Relaxed structures from a DFT study of the C vacancy at the perfect 60° dislocation in C (Fd-3m)

They can include metastable forms and reference structures, such as a clean host or a free molecule. Learned potentials proposed many of the starting structures, and made any amorphous part.

The defect in the dipole's cell (C575, charge -2), relaxed in r2SCAN:
575
Lattice="12.0139 -12.4428 -0.6618 14.2418 12.4428 0.4701 0 0 10.0687" pbc="T T T"
C 15.682 -0.208 -0.074
C 17.034 0.389 -0.102
C 12.981 -10.642 0.028
C 14.511 -10.134 0.045
C 10.179 -2.409 0.029
C 14.505 -2.325 0.017
C 11.555 -1.852 -0.012
C 15.935 -1.757 0.017
C 10.136 -10.111 0.063
C 10.244 -8.57 0.101
C 14.618 -8.579 0.077
C 11.708 -8.053 0.083
C 16.137 -8.081 0.109
C 11.745 -6.509 0.092
C 16.158 -6.491 0.113
C 8.876 -6.032 0.149
C 13.2 -5.981 0.082
C 8.869 -4.524 0.132
C 13.169 -4.425 0.064
C 17.628 -4.334 0.134
C 10.267 -3.958 0.081
C 14.612 -3.885 0.062
C 7.424 -2.13 0.141
C 7.436 -6.528 0.222
C 17.649 -5.956 0.154
C 19.126 -3.754 0.185
C 19.091 -2.101 0.158
C 7.207 -0.689 0.198
C 6.019 -4.057 0.326
C 20.796 -1.653 0.327
C 4.587 -4.487 0.393
C 6.044 -2.599 0.359
C 25.505 -0.262 0.436
C 21.05 -0.116 0.449
C 22.652 0.304 0.445
C 3.335 -1.873 0.523
C 3.575 -0.318 0.633
C 0.766 0.253 0.64
C 22.907 1.845 0.552
C 5.086 0.114 0.696
C 20.157 2.417 0.709
C 20.202 3.943 0.742
C 21.648 4.411 0.674
C 5.443 1.66 0.756
C 18.808 6.466 0.841
C 18.754 1.897 0.896
C 7.201 2.15 0.904
C 7.141 3.78 0.883
C 8.642 4.359 0.93
C 17.388 4.476 0.922
C 8.616 5.974 0.913
C 17.376 5.984 0.912
C 10.33 1.781 1.042
C 11.756 2.335 1.041
C 16.067 2.403 1.02
C 11.65 3.894 0.999
C 15.983 3.939 0.975
C 13.092 4.425 0.997
C 13.062 5.978 0.983
C 10.109 6.502 0.954
C 14.515 6.497 0.973
C 14.553 8.04 0.985
C 10.129 8.087 0.963
C 16.013 8.548 0.967
C 11.65 8.579 0.995
C 11.758 10.13 1.032
C 16.118 10.091 1.009
C 13.287 10.634 1.047
C 9.233 -0.344 1.144
C 10.585 0.221 1.129
C 14.694 1.849 1.064
C 13.721 -1.816 1.248
C 13.515 -0.257 1.175
C 17.887 0.126 1.151
C 14.905 0.291 1.153
C 10.81 -10.632 1.298
C 12.302 -10.117 1.297
C 12.413 -8.569 1.33
C 13.903 -8.053 1.335
C 13.936 -6.492 1.342
C 11.001 -4.457 1.339
C 15.385 -4.382 1.338
C 12.419 -3.916 1.313
C 12.315 -2.36 1.266
C 16.769 -2.207 1.309
C 9.448 -1.926 1.284
C 18.314 -1.536 1.328
C 9.554 -8.047 1.38
C 9.591 -6.527 1.392
C 18.398 -6.491 1.437
C 11.025 -5.997 1.357
C 15.416 -5.965 1.357
C 8.166 -4.063 1.417
C 16.865 -3.812 1.359
C 8.131 -2.594 1.359
C 6.727 -6.026 1.519
C 6.737 -4.545 1.532
C 19.884 -4.301 1.475
C 21.416 -3.813 1.55
C 21.494 -2.24 1.591
C 23.091 -1.773 1.634
C 3.895 -3.952 1.689
C 3.964 -2.433 1.74
C 5.367 -2.02 1.702
C 23.326 -0.234 1.691
C 24.847 0.264 1.705
C 20.578 0.466 1.773
C 7.133 -0.629 1.897
C 5.665 -0.503 1.935
C 1.426 -0.276 1.889
C 2.947 0.224 1.913
C 20.831 1.921 1.903
C 22.264 2.393 1.851
C 22.353 3.907 1.895
C 3.179 1.768 1.963
C 4.774 2.24 2.011
C 4.855 3.819 2.041
C 19.52 4.472 2.045
C 6.384 4.317 2.109
C 19.525 5.962 2.057
C 7.868 6.508 2.146
C 8.036 1.681 2.226
C 18.161 2.429 2.208
C 9.418 3.855 2.218
C 18.115 3.962 2.156
C 10.886 4.405 2.24
C 15.254 4.447 2.236
C 10.853 5.978 2.226
C 15.232 5.983 2.222
C 12.331 6.495 2.24
C 16.666 6.501 2.185
C 16.699 8.019 2.201
C 8.34 0.146 2.301
C 12.533 1.819 2.325
C 16.803 1.914 2.309
C 9.516 2.284 2.258
C 13.936 2.359 2.307
C 13.836 3.912 2.262
C 12.364 8.051 2.251
C 13.853 8.561 2.256
C 13.966 10.108 2.292
C 15.457 10.618 2.292
C 11.347 -0.289 2.421
C 15.718 -0.209 2.445
C 12.735 0.258 2.404
C 17.109 0.398 2.411
C 12.981 -10.642 2.544
C 10.182 -2.408 2.55
C 14.509 -2.323 2.529
C 11.557 -1.851 2.509
C 15.946 -1.756 2.528
C 10.147 -10.107 2.578
C 14.509 -10.132 2.561
C 10.25 -8.566 2.616
C 14.618 -8.578 2.593
C 11.711 -8.051 2.599
C 16.137 -8.08 2.624
C 11.747 -6.507 2.607
C 16.158 -6.491 2.629
C 13.201 -5.98 2.597
C 13.17 -4.424 2.579
C 17.629 -4.332 2.647
C 10.27 -3.957 2.602
C 14.614 -3.884 2.576
C 7.387 -2.051 2.571
C 7.449 -6.513 2.74
C 8.885 -6.025 2.674
C 17.65 -5.956 2.667
C 8.875 -4.525 2.659
C 19.131 -3.751 2.692
C 19.104 -2.088 2.675
C 6.022 -4.037 2.836
C 4.59 -4.477 2.905
C 6.042 -2.561 2.86
C 20.834 -1.66 2.857
C 21.186 -0.131 2.928
C 3.343 -1.873 3.046
C 25.511 -0.262 2.952
C 22.716 0.298 2.983
C 22.928 1.849 3.066
C 3.601 -0.324 3.166
C 5.187 0.115 3.233
C 0.764 0.253 3.156
C 20.218 2.527 3.237
C 21.669 4.441 3.191
C 5.476 1.661 3.278
C 20.235 3.998 3.259
C 7.196 2.144 3.422
C 7.143 3.78 3.403
C 8.642 4.359 3.448
C 17.387 4.487 3.425
C 8.617 5.974 3.431
C 17.377 5.991 3.415
C 18.811 6.474 3.352
C 18.877 2.009 3.513
C 16.066 2.406 3.543
C 11.648 3.892 3.517
C 15.983 3.945 3.49
C 13.091 4.424 3.514
C 13.062 5.978 3.5
C 10.11 6.501 3.472
C 14.515 6.498 3.489
C 14.553 8.041 3.502
C 10.132 8.083 3.481
C 16.015 8.548 3.484
C 11.652 8.577 3.513
C 11.764 10.128 3.548
C 16.121 10.091 3.529
C 10.538 0.22 3.634
C 10.319 1.778 3.556
C 14.693 1.85 3.581
C 11.752 2.331 3.558
C 13.291 10.633 3.563
C 9.145 -0.364 3.653
C 13.518 -0.257 3.682
C 14.908 0.291 3.664
C 10.817 -10.631 3.817
C 12.305 -10.117 3.816
C 12.414 -8.569 3.848
C 12.421 -3.916 3.83
C 12.318 -2.36 3.781
C 16.749 -2.271 3.829
C 9.429 -1.91 3.792
C 13.723 -1.817 3.763
C 17.926 -0.14 3.776
C 13.902 -8.054 3.852
C 9.564 -8.041 3.898
C 9.597 -6.526 3.909
C 13.934 -6.496 3.859
C 11.028 -5.996 3.874
C 15.41 -5.972 3.873
C 11.004 -4.456 3.856
C 15.377 -4.398 3.854
C 8.149 -4.021 3.92
C 16.846 -3.84 3.875
C 8.096 -2.506 3.86
C 18.232 -1.664 3.862
C 18.397 -6.49 3.954
C 6.732 -6.008 4.033
C 6.735 -4.529 4.044
C 19.885 -4.299 3.992
C 21.421 -3.818 4.071
C 21.513 -2.25 4.109
C 3.903 -3.947 4.207
C 5.411 -2.012 4.228
C 23.109 -1.777 4.156
C 23.365 -0.235 4.216
C 24.864 0.263 4.231
C 20.63 0.481 4.189
C 19.146 0.61 4.167
C 3.985 -2.426 4.261
C 1.423 -0.276 4.401
C 2.938 0.223 4.422
C 20.898 1.997 4.404
C 22.303 2.411 4.367
C 22.368 3.925 4.411
C 5.762 -0.536 4.514
C 3.178 1.769 4.474
C 4.775 2.244 4.524
C 4.854 3.821 4.556
C 6.383 4.319 4.625
C 19.522 4.51 4.56
C 19.528 5.985 4.574
C 18.13 2.564 4.719
C 9.416 3.851 4.736
C 18.092 4.032 4.669
C 10.853 5.976 4.743
C 15.232 5.985 4.738
C 7.868 6.509 4.662
C 16.667 6.502 4.701
C 16.703 8.022 4.718
C 8.035 1.659 4.755
C 12.531 1.82 4.84
C 16.806 1.916 4.802
C 9.514 2.276 4.776
C 13.935 2.359 4.823
C 13.836 3.913 4.779
C 10.885 4.403 4.758
C 15.255 4.449 4.752
C 12.331 6.494 4.758
C 12.365 8.05 4.769
C 13.854 8.561 4.773
C 13.967 10.108 4.809
C 15.455 10.618 4.808
C 11.345 -0.289 4.929
C 8.393 0.104 4.89
C 12.734 0.259 4.911
C 17.027 0.341 4.937
C 14.5 -2.333 5.048
C 11.556 -1.85 5.021
C 15.927 -1.776 5.046
C 15.67 -0.221 4.956
C 12.984 -10.643 5.064
C 10.151 -10.106 5.1
C 14.512 -10.134 5.08
C 10.252 -8.565 5.136
C 14.618 -8.58 5.111
C 11.711 -8.051 5.118
C 16.136 -8.082 5.142
C 11.747 -6.508 5.126
C 16.156 -6.495 5.147
C 13.199 -5.982 5.115
C 13.167 -4.428 5.097
C 10.271 -3.953 5.114
C 14.608 -3.892 5.094
C 10.18 -2.406 5.062
C 8.886 -6.017 5.183
C 17.647 -5.961 5.186
C 8.874 -4.515 5.166
C 17.621 -4.346 5.167
C 19.124 -3.764 5.216
C 7.425 -2.127 5.176
C 19.062 -2.139 5.195
C 7.207 -0.688 5.232
C 7.452 -6.501 5.256
C 4.587 -4.481 5.427
C 6.02 -4.053 5.36
C 6.045 -2.596 5.393
C 20.843 -1.661 5.359
C 21.196 -0.121 5.428
C 25.52 -0.263 5.476
C 22.709 0.305 5.484
C 3.335 -1.873 5.558
C 22.934 1.855 5.586
C 3.575 -0.318 5.668
C 5.085 0.114 5.731
C 0.772 0.252 5.678
C 20.22 2.572 5.737
C 21.674 4.456 5.706
C 5.443 1.66 5.79
C 20.241 4.028 5.77
C 19.063 0.667 5.907
C 7.2 2.15 5.939
C 18.838 2.109 5.936
C 7.14 3.78 5.918
C 8.616 5.974 5.948
C 17.372 5.999 5.942
C 18.808 6.477 5.874
C 11.65 3.894 6.034
C 15.983 3.945 6.006
C 8.642 4.359 5.964
C 13.091 4.426 6.031
C 17.382 4.504 5.952
C 13.062 5.978 6.017
C 10.11 6.499 5.99
C 14.515 6.499 6.007
C 14.553 8.041 6.019
C 10.132 8.08 6
C 16.014 8.548 6.001
C 11.654 8.575 6.032
C 16.118 10.091 6.043
C 10.329 1.781 6.076
C 14.691 1.848 6.095
C 11.755 2.335 6.075
C 16.068 2.401 6.053
C 11.77 10.125 6.068
C 13.295 10.632 6.084
C 9.234 -0.343 6.179
C 13.509 -0.259 6.205
C 17.86 -0.104 6.234
C 10.585 0.222 6.162
C 14.896 0.287 6.185
C 10.814 -10.632 6.336
C 12.303 -10.118 6.335
C 12.418 -3.917 6.348
C 12.314 -2.362 6.3
C 9.448 -1.924 6.318
C 13.718 -1.82 6.282
C 12.413 -8.57 6.366
C 13.901 -8.055 6.37
C 9.558 -8.043 6.416
C 9.593 -6.523 6.427
C 13.933 -6.497 6.377
C 11.026 -5.996 6.392
C 15.409 -5.974 6.391
C 11.001 -4.456 6.374
C 15.375 -4.399 6.373
C 16.843 -3.841 6.395
C 8.132 -2.59 6.394
C 16.742 -2.268 6.351
C 18.223 -1.65 6.379
C 18.396 -6.493 6.472
C 19.881 -4.304 6.512
C 8.168 -4.058 6.453
C 6.732 -6.013 6.556
C 6.739 -4.538 6.568
C 21.416 -3.817 6.585
C 21.501 -2.246 6.624
C 20.511 0.513 6.641
C 3.895 -3.951 6.726
C 5.367 -2.02 6.738
C 23.1 -1.776 6.67
C 23.341 -0.234 6.729
C 24.854 0.264 6.746
C 3.964 -2.433 6.776
C 7.133 -0.629 6.933
C 1.428 -0.277 6.926
C 2.948 0.223 6.949
C 20.849 1.99 6.911
C 22.277 2.401 6.878
C 22.358 3.922 6.928
C 5.665 -0.502 6.971
C 3.18 1.768 6.999
C 4.774 2.24 7.046
C 4.854 3.818 7.076
C 6.383 4.316 7.144
C 19.522 4.506 7.082
C 19.526 5.981 7.096
C 18.15 2.521 7.226
C 18.099 4.012 7.189
C 7.867 6.507 7.181
C 16.664 6.504 7.222
C 16.699 8.021 7.238
C 8.34 0.147 7.336
C 8.036 1.681 7.261
C 16.814 1.91 7.313
C 9.516 2.284 7.292
C 13.933 2.359 7.338
C 9.418 3.855 7.253
C 13.835 3.913 7.295
C 10.886 4.405 7.275
C 15.252 4.45 7.268
C 10.854 5.977 7.261
C 15.231 5.985 7.255
C 12.331 6.495 7.276
C 12.365 8.05 7.288
C 13.855 8.56 7.292
C 13.969 10.107 7.329
C 15.459 10.617 7.329
C 12.733 0.258 7.438
C 17.067 0.363 7.45
C 12.53 1.82 7.358
C 11.557 -1.852 7.544
C 11.346 -0.289 7.455
C 15.691 -0.215 7.473
C 12.98 -10.642 7.581
C 10.139 -10.109 7.614
C 14.508 -10.133 7.597
C 14.617 -8.58 7.628
C 11.708 -8.053 7.635
C 11.745 -6.509 7.644
C 13.198 -5.983 7.633
C 13.167 -4.427 7.615
C 10.27 -3.957 7.638
C 14.609 -3.89 7.613
C 10.182 -2.409 7.585
C 14.501 -2.33 7.567
C 7.387 -2.05 7.606
C 15.93 -1.77 7.567
C 10.245 -8.568 7.653
C 16.136 -8.081 7.66
C 16.155 -6.495 7.665
C 8.884 -6.025 7.71
C 17.647 -5.96 7.704
C 8.875 -4.525 7.694
C 17.621 -4.344 7.686
C 19.12 -3.76 7.732
C 19.059 -2.118 7.71
C 7.448 -6.512 7.777
C 4.589 -4.477 7.945
C 6.022 -4.037 7.874
C 6.042 -2.561 7.896
C 20.814 -1.659 7.868
C 21.103 -0.132 7.93
C 25.507 -0.262 7.992
C 22.671 0.303 7.986
C 3.343 -1.874 8.082
C 22.912 1.847 8.098
C 3.602 -0.324 8.202
C 0.763 0.253 8.194
C 21.666 4.444 8.227
C 5.187 0.115 8.268
C 5.476 1.661 8.313
C 20.206 2.544 8.259
C 20.233 4.006 8.292
C 7.143 3.78 8.438
C 18.81 6.474 8.394
C 18.849 2.04 8.457
C 7.196 2.144 8.457
C 15.98 3.946 8.518
C 8.642 4.359 8.483
C 13.091 4.424 8.549
C 17.382 4.492 8.468
C 8.616 5.974 8.466
C 13.062 5.977 8.535
C 17.374 5.994 8.459
C 10.109 6.501 8.507
C 14.515 6.497 8.525
C 14.554 8.04 8.538
C 10.129 8.085 8.516
C 16.015 8.547 8.522
C 11.651 8.577 8.548
C 10.319 1.777 8.591
C 14.689 1.85 8.606
C 11.752 2.331 8.593
C 16.06 2.408 8.559
C 11.648 3.892 8.551
C 11.76 10.128 8.585
C 16.121 10.09 8.566
C 13.288 10.633 8.601
C 9.145 -0.365 8.688
C 13.516 -0.257 8.719
C 10.538 0.22 8.669
C 14.902 0.292 8.699
C 19.093 0.629 8.699
C 12.317 -2.361 8.818
C 9.428 -1.912 8.827
C 13.721 -1.817 8.8
C 17.896 -0.106 8.776
C 10.805 -10.633 8.852
C 12.299 -10.118 8.851
C 12.411 -8.571 8.883
C 9.553 -8.051 8.934
C 13.901 -8.055 8.888
C 9.591 -6.533 8.945
C 13.933 -6.497 8.895
C 11.025 -6 8.91
C 15.41 -5.972 8.909
C 11.002 -4.459 8.892
C 15.377 -4.396 8.892
C 12.42 -3.917 8.866
C 16.845 -3.837 8.914
C 8.096 -2.509 8.895
C 16.747 -2.264 8.873
C 18.221 -1.648 8.9
C 18.397 -6.49 8.99
C 19.881 -4.297 9.029
C 8.147 -4.025 8.955
C 6.727 -6.019 9.071
C 6.733 -4.536 9.081
C 21.413 -3.809 9.101
C 21.494 -2.232 9.14
C 3.902 -3.95 9.244
C 23.085 -1.771 9.187
C 23.31 -0.233 9.244
C 20.484 0.488 9.208
C 3.985 -2.427 9.297
C 5.411 -2.013 9.263
C 24.84 0.265 9.26
C 1.422 -0.275 9.436
C 20.844 1.956 9.435
C 22.267 2.389 9.4
C 22.35 3.907 9.446
C 5.762 -0.537 9.549
C 2.938 0.224 9.457
C 3.177 1.769 9.51
C 4.775 2.244 9.559
C 4.854 3.821 9.591
C 19.513 4.481 9.604
C 19.525 5.967 9.616
C 18.119 2.508 9.739
C 18.089 4 9.712
C 6.383 4.319 9.661
C 7.867 6.51 9.698
C 16.668 6.498 9.741
C 8.035 1.658 9.789
C 16.783 1.922 9.809
C 9.515 2.275 9.811
C 9.416 3.851 9.771
C 13.837 3.912 9.813
C 10.885 4.403 9.792
C 15.255 4.446 9.787
C 10.852 5.977 9.778
C 15.233 5.982 9.774
C 12.33 6.495 9.792
C 16.703 8.02 9.756
C 12.363 8.051 9.804
C 13.852 8.561 9.808
C 13.964 10.108 9.845
C 15.453 10.618 9.843
C 8.393 0.103 9.925
C 12.736 0.258 9.947
C 12.532 1.819 9.875
C 13.937 2.359 9.856
C 11.345 -0.29 9.965
